Relaxed crystal structures

ZrFe2Si2 (I4/mmm), relaxed in PBE:
{"group": "I4/mmm", "cell": {"a": 3.846, "c": 9.333}, "sites": [["Zr", "2a", 0, 0, 0], ["Fe", "4d", 0, 0.5, 0.25], ["Si", "4e", 0, 0, 0.3717]]}

Li2ZrSi2 (I4/mmm), relaxed in PBE:
{"group": "I4/mmm", "cell": {"a": 3.722, "c": 11.391}, "sites": [["Zr", "2a", 0, 0, 0], ["Li", "4d", 0, 0.5, 0.25], ["Si", "4e", 0, 0, 0.399]]}

Li4Si (I4/mmm), relaxed in PBE:
{"group": "I4/mmm", "cell": {"a": 4.603, "c": 7.136}, "sites": [["Si", "2a", 0, 0, 0], ["Li", "4d", 0, 0.5, 0.25], ["Li", "4e", 0, 0, 0.3473]]}
